Relaxed structures: R-3m CdCl2(0001) on P4/nmm BiOI(001)

6 cells of CdCl2(0001) on 5 of BiOI(001), with [1-210] along [100]; the film is strained by +4.0% and +0.1% in the plane and −1.9% along its normal. The learned potential PET-MAD placed the film on the substrate, for up to three pairs of terminations. DFT then relaxed up to 6 Å on each side of the interface, with the rest of the substrate held and the rest of the film rigid, and the same atoms of each slab alone.

The interface (20 Bi, 24 Cd, 48 Cl, 20 I and 20 O atoms), relaxed in r2SCAN+rVV10:
132
Lattice="3.9947 0 0 0 19.9738 0 0 0 51.84" pbc="T T F"
I 1.996 0.003 6.519
I 1.996 3.998 6.519
I 1.996 7.993 6.519
I 1.996 11.988 6.519
I 1.996 15.982 6.519
Bi 3.992 1.995 8.377
Bi 3.992 5.989 8.377
Bi 3.992 9.984 8.377
Bi 3.992 13.979 8.377
Bi 3.992 17.974 8.377
O 0 0 9.594
O 1.997 1.996 9.594
O 0 3.994 9.594
O 1.997 5.99 9.594
O 0 7.989 9.594
O 1.997 9.985 9.594
O 0 11.984 9.594
O 1.997 13.98 9.594
O 0 15.979 9.594
O 1.997 17.975 9.594
Bi 1.997 0 10.814
Bi 1.997 3.995 10.814
Bi 1.997 7.989 10.814
Bi 1.997 11.984 10.814
Bi 1.997 15.979 10.814
I 0 1.997 12.657
I 0 5.992 12.657
I 0 9.987 12.657
I 0 13.982 12.657
I 0 17.976 12.657
I 1.997 0 15.759
I 1.997 3.995 15.759
I 1.997 7.989 15.759
I 1.997 11.984 15.759
I 1.997 15.979 15.759
Bi 0 1.997 17.602
Bi 0 5.992 17.602
Bi 0 9.987 17.602
Bi 0 13.982 17.602
Bi 0 17.976 17.602
O 0 0.002 18.823
O 1.995 1.997 18.817
O 0 3.993 18.824
O 2 5.989 18.814
O 0.003 7.99 18.818
O 1.997 9.988 18.815
O 3.993 11.985 18.824
O 1.996 13.979 18.815
O 0.002 15.977 18.819
O 2.001 17.978 18.814
Bi 1.998 0.002 20.033
Bi 2 3.994 20.034
Bi 1.995 7.991 20.033
Bi 2.002 11.984 20.035
Bi 1.996 15.977 20.032
I 3.968 1.999 21.898
I 0.022 6.006 21.873
I 3.99 9.983 21.889
I 3.981 13.978 21.892
I 0.027 17.963 21.867
Cl 1.425 8.464 25.299
Cl 3.394 11.837 25.285
Cl 1.423 15.209 25.331
Cl 3.389 5.109 25.431
Cl 1.429 1.832 25.468
Cl 3.384 18.515 25.459
Cd 3.411 7.385 26.722
Cd 1.406 10.714 26.67
Cd 3.411 14.054 26.69
Cd 1.4 17.38 26.82
Cd 3.412 0.739 26.869
Cd 1.405 4.055 26.857
Cl 3.411 9.627 28.078
Cl 1.407 12.934 28.074
Cl 1.405 6.327 28.158
Cl 3.408 16.23 28.164
Cl 1.403 19.587 28.241
Cl 3.412 2.962 28.25
Cl 3.407 0.656 31.077
Cl 1.41 3.985 31.077
Cl 3.407 7.314 31.077
Cl 1.41 10.643 31.077
Cl 3.407 13.972 31.077
Cl 1.41 17.301 31.077
Cd 3.407 2.881 32.476
Cd 1.409 6.21 32.476
Cd 3.407 9.539 32.476
Cd 1.409 12.868 32.476
Cd 3.407 16.197 32.476
Cd 1.409 19.525 32.476
Cl 1.41 1.776 33.875
Cl 3.407 5.105 33.875
Cl 1.41 8.434 33.875
Cl 3.407 11.762 33.875
Cl 1.41 15.091 33.875
Cl 3.407 18.421 33.875
Cl 3.407 2.876 36.758
Cl 1.41 6.205 36.758
Cl 3.407 9.534 36.758
Cl 1.41 12.863 36.758
Cl 3.407 16.191 36.758
Cl 1.41 19.52 36.758
Cd 1.409 1.771 38.157
Cd 3.407 5.1 38.157
Cd 1.409 8.429 38.157
Cd 3.407 11.758 38.157
Cd 1.409 15.087 38.157
Cd 3.407 18.416 38.157
Cl 3.407 0.666 39.556
Cl 1.41 3.995 39.556
Cl 3.407 7.324 39.556
Cl 1.41 10.653 39.556
Cl 3.407 13.982 39.556
Cl 1.41 17.311 39.556
Cl 1.402 1.699 42.504
Cl 3.4 5.028 42.504
Cl 1.402 8.357 42.504
Cl 3.4 11.685 42.504
Cl 1.402 15.014 42.504
Cl 3.4 18.343 42.504
Cd 3.399 0.594 43.899
Cd 1.402 3.923 43.899
Cd 3.399 7.252 43.899
Cd 1.402 10.581 43.899
Cd 3.399 13.91 43.899
Cd 1.402 17.239 43.899
Cl 3.399 2.813 45.299
Cl 1.402 6.142 45.299
Cl 3.399 9.471 45.299
Cl 1.402 12.8 45.299
Cl 3.399 16.129 45.299
Cl 1.402 19.457 45.299

The strained slab of R-3m CdCl2(0001) alone (24 Cd and 48 Cl atoms), relaxed in r2SCAN+rVV10:
72
Lattice="3.9947 0 0 0 19.9738 0 0 0 33.6" pbc="T T F"
Cl 1.41 1.84 6.818
Cl 3.407 5.168 6.818
Cl 1.41 8.498 6.818
Cl 3.407 11.826 6.818
Cl 1.41 15.155 6.818
Cl 3.407 18.484 6.818
Cd 3.409 0.731 8.221
Cd 1.411 4.059 8.221
Cd 3.409 7.388 8.221
Cd 1.411 10.717 8.221
Cd 3.409 14.046 8.221
Cd 1.411 17.375 8.221
Cl 3.408 2.951 9.617
Cl 1.411 6.28 9.617
Cl 3.408 9.609 9.617
Cl 1.411 12.938 9.617
Cl 3.408 16.267 9.617
Cl 1.411 19.596 9.617
Cl 3.41 0.657 12.56
Cl 1.412 3.986 12.56
Cl 3.41 7.315 12.56
Cl 1.412 10.644 12.56
Cl 3.41 13.973 12.56
Cl 1.412 17.302 12.56
Cd 3.409 2.882 13.96
Cd 1.412 6.211 13.96
Cd 3.409 9.54 13.96
Cd 1.412 12.868 13.96
Cd 3.409 16.198 13.96
Cd 1.412 19.526 13.96
Cl 1.412 1.777 15.359
Cl 3.409 5.106 15.359
Cl 1.412 8.434 15.359
Cl 3.409 11.763 15.359
Cl 1.412 15.092 15.359
Cl 3.409 18.421 15.359
Cl 3.41 2.877 18.241
Cl 1.412 6.205 18.241
Cl 3.41 9.534 18.241
Cl 1.412 12.863 18.241
Cl 3.41 16.192 18.241
Cl 1.412 19.521 18.241
Cd 1.412 1.772 19.64
Cd 3.409 5.101 19.64
Cd 1.412 8.43 19.64
Cd 3.409 11.759 19.64
Cd 1.412 15.088 19.64
Cd 3.409 18.417 19.64
Cl 3.409 0.667 21.04
Cl 1.412 3.996 21.04
Cl 3.409 7.325 21.04
Cl 1.412 10.654 21.04
Cl 3.409 13.983 21.04
Cl 1.412 17.312 21.04
Cl 1.405 1.7 23.987
Cl 3.402 5.029 23.987
Cl 1.405 8.357 23.987
Cl 3.402 11.686 23.987
Cl 1.405 15.015 23.987
Cl 3.402 18.344 23.987
Cd 3.402 0.595 25.382
Cd 1.404 3.924 25.382
Cd 3.402 7.253 25.382
Cd 1.404 10.582 25.382
Cd 3.402 13.911 25.382
Cd 1.404 17.24 25.382
Cl 3.401 2.814 26.782
Cl 1.404 6.143 26.782
Cl 3.401 9.472 26.782
Cl 1.404 12.8 26.782
Cl 3.401 16.13 26.782
Cl 1.404 19.458 26.782
